Relaxed crystal structures

As8Te3 (R-3m), relaxed in r2SCAN+rVV10:
{"group": "R-3m", "cell": {"a": 3.888, "c": 61.646}, "sites": [["As", "6c", 0, 0, 0.1015], ["As", "6c", 0, 0, 0.1766], ["As", "6c", 0, 0, 0.3644], ["As", "6c", 0, 0, 0.455], ["Te", "3a", 0, 0, 0], ["Te", "6c", 0, 0, 0.2756]]}

Te17Se12 (P1), relaxed in r2SCAN+rVV10:
{"group": "P1", "cell": {"a": 4.374, "b": 4.35, "c": 54.182, "alpha": 89.63, "beta": 90.34, "gamma": 120.01}, "sites": [["Te", "1a", 0.264, 0, 0], ["Se", "1a", -0.0033, 0.2316, 0.0342], ["Te", "1a", -0.2727, -0.2631, 0.068], ["Se", "1a", 0.2185, 0.005, 0.1017], ["Te", "1a", -0.0137, 0.2724, 0.1359], ["Te", "1a", -0.2801, -0.2678, 0.1722], ["Se", "1a", 0.2263, 0.003, 0.2061], ["Te", "1a", 0.0246, 0.2916, 0.2398], ["Se", "1a", -0.1067, -0.1748, 0.2749], ["Te", "1a", 0.2313, 0.2812, 0.3101], ["Se", "1a", -0.2571, -0.0101, 0.3438], ["Te", "1a", -0.0217, -0.2856, 0.3778], ["Te", "1a", 0.2501, 0.2505, 0.414], ["Se", "1a", -0.2495, -0.0202, 0.4483], ["Te", "1a", -0.0269, -0.2928, 0.482], ["Se", "1a", 0.1969, 0.1985, 0.5157], ["Te", "1a", -0.3021, -0.0373, 0.55], ["Te", "1a", -0.0322, -0.307, 0.5862], ["Se", "1a", 0.2058, 0.1961, 0.6204], ["Te", "1a", -0.2808, -0.0258, 0.6541], ["Se", "1a", -0.0016, -0.2483, 0.6877], ["Te", "1a", 0.287, 0.2481, 0.7214], ["Se", "1a", -0.1712, -0.0712, 0.7564], ["Te", "1a", 0.2946, 0.0651, 0.7922], ["Te", "1a", 0.0156, 0.3286, 0.8281], ["Se", "1a", -0.2202, -0.1868, 0.862], ["Te", "1a", 0.2691, 0.0267, 0.8958], ["Se", "1a", -0.0027, 0.2423, 0.9295], ["Te", "1a", -0.2713, -0.2644, 0.9637]]}
